Relaxed structures: β-Ga2O3/β-Al0.75In0.25GaO3 on β-In0.25Ga1.75O3(010)

Each layer is strained to the substrate's lattice, and an alloy is one ordered cell. In a superlattice, the layers' middles were held while the interfaces relaxed.

Bulk beta-Al0.75In0.25GaO3, strained in its (010) plane (Al0.75In0.25GaO3), relaxed in r2SCAN:
{"group": "Pm", "cell": {"a": 5.861, "b": 3.001, "c": 12.436, "beta": 103.32}, "sites": [["Al", "1a", 0.3293, 0, 0.6656], ["Al", "1b", 0.2978, 0.5, 0.148], ["Al", "1b", 0.6786, 0.5, 0.8411], ["Ga", "1a", 0.1967, 0, 0.9051], ["Ga", "1a", 0.784, 0, 0.0822], ["Ga", "1b", 0.2172, 0.5, 0.4198], ["Ga", "1b", 0.8138, 0.5, 0.6074], ["In", "1a", 0.6801, 0, 0.3423], ["O", "1a", 0.1016, 0, 0.1487], ["O", "1a", 0.2762, 0, 0.5085], ["O", "1a", 0.4374, 0, 0.8255], ["O", "1a", 0.5412, 0, 0.1598], ["O", "1a", 0.7595, 0, 0.52], ["O", "1a", 0.8794, 0, 0.8358], ["O", "1b", 0.1319, 0.5, 0.6687], ["O", "1b", 0.2485, 0.5, 0.9928], ["O", "1b", 0.406, 0.5, 0.3168], ["O", "1b", 0.5677, 0.5, 0.6821], ["O", "1b", 0.7326, 0.5, 0.994], ["O", "1b", 0.9205, 0.5, 0.3357]]}

A superlattice of the two layers (10 Al, 42 Ga, 4 In and 84 O atoms), relaxed in r2SCAN:
140
Lattice="5.861 0 0 -2.866 12.1013 0 0 0 21.0565" pbc="T T T"
Ga 4.371 1.02 0.03
O 2.943 6.271 0.031
Ga -0.017 8.011 0.01
O 0.196 10.02 0.05
Ga -1.432 10.978 0.022
O 0.156 1.865 0.06
O 2.737 1.958 0.061
O 2.789 10.117 0.076
Al 1.337 1.815 1.533
O 1.49 3.829 1.493
O 4.422 4.036 1.475
Ga 0.069 5.038 1.508
Ga 3.01 7.334 1.522
Al 1.564 10.182 1.535
O -1.389 12.04 1.517
O 1.45 12.038 1.514
O -1.176 8.086 1.569
O 1.379 8.251 1.561
Ga 4.362 1.003 3.012
O 0.167 1.816 3.016
O 2.713 1.936 3.02
In 3.011 4.139 2.993
O 0.157 6.138 2.992
O 2.953 6.274 3.019
Al 0.028 8.047 3.021
O 0.199 9.997 3.013
O 2.761 10.122 3.019
Ga -1.44 10.956 3.004
Al 1.321 1.791 4.501
O 1.472 3.834 4.501
O 4.433 4.062 4.501
Ga 0.07 5.081 4.501
Ga 3.029 7.351 4.501
O -1.144 8.092 4.501
O 1.372 8.254 4.501
Al 1.567 10.178 4.501
O -1.389 12.014 4.501
O 1.445 12.029 4.501
Ga 4.359 0.994 6.002
O 0.169 1.799 6.002
O 2.714 1.934 6.002
In 3.005 4.142 6.002
O 0.162 6.154 6.002
O 2.961 6.293 6.002
Al 0.022 8.055 6.002
O 0.198 9.99 6.002
O 2.759 10.114 6.002
Ga -1.441 10.953 6.002
Al 1.335 1.806 7.479
O 1.486 3.841 7.517
O 4.426 4.071 7.523
Ga 0.076 5.072 7.504
Ga 3.028 7.345 7.502
O -1.143 8.083 7.499
O 1.369 8.246 7.5
Al 1.564 10.173 7.495
O -1.391 12.02 7.502
O 1.438 12.023 7.496
O 0.143 1.853 8.947
O 2.738 1.954 8.95
Ga 4.364 0.99 8.989
O 0.131 6.113 9.031
O 2.938 6.267 8.98
Al 0.016 8.029 8.996
O 0.194 9.983 9.003
O 2.75 10.134 8.987
Ga -1.442 10.949 8.995
In 3.025 4.144 9.055
O -1.202 8.058 10.449
Ga 1.339 1.85 10.486
Ga 0.041 5.034 10.537
Ga 2.993 7.261 10.515
O 1.381 8.233 10.458
Al 1.566 10.177 10.48
O -1.373 12.01 10.498
O 1.455 12.057 10.512
O 1.548 3.918 10.613
O 4.344 4.076 10.671
O 2.781 10.12 11.944
Ga 4.374 1.049 11.999
O 0.152 1.899 12.009
O 2.802 2.08 12.009
O 0.111 6.07 12.044
O 2.923 6.135 11.986
Ga -0.031 8.008 12.003
O 0.192 10.008 11.968
Ga -1.435 10.968 12.002
Ga 3.019 4.136 12.066
O 4.335 0.028 13.527
Ga 1.39 1.888 13.506
O 1.609 3.946 13.525
O 4.259 4.099 13.544
Ga 0.024 4.969 13.516
Ga 2.973 7.155 13.518
O -1.267 8.044 13.515
O 1.385 8.17 13.519
Ga 1.601 10.184 13.506
O -1.361 12.032 13.505
Ga 4.405 1.095 15.026
O 0.172 1.966 15.026
O 2.816 2.105 15.026
Ga 3.029 4.136 15.026
O 0.085 6.008 15.026
O 2.91 6.093 15.026
Ga -0.034 7.965 15.026
O 0.18 9.996 15.026
O 2.823 10.136 15.026
Ga -1.41 11.006 15.026
O 4.343 0.043 16.534
Ga 1.399 1.914 16.534
O 1.612 3.946 16.534
O 4.256 4.085 16.534
Ga 0.023 4.955 16.534
Ga 2.972 7.146 16.534
O -1.261 8.016 16.534
O 1.383 8.155 16.534
Ga 1.596 10.187 16.534
O -1.348 12.058 16.534
Ga 4.387 1.087 18.043
O 0.168 1.921 18.04
O 2.801 2.086 18.046
Ga 3.015 4.127 17.994
O 0.105 6.052 18.01
Ga -0.026 7.997 18.031
O 0.183 10.006 18.03
O 2.821 10.119 18.047
Ga -1.415 10.993 18.031
O 2.917 6.112 18.061
O 1.553 3.91 19.445
O 4.335 4.054 19.392
O 4.335 0.024 19.545
Ga 0.034 5 19.503
Ga 2.985 7.23 19.53
O -1.24 8.075 19.549
Ga 1.346 1.85 19.569
O 1.379 8.195 19.55
Ga 1.602 10.195 19.571
O -1.374 12.009 19.556
In 3.019 4.144 21.005
O 0.121 6.045 21.025
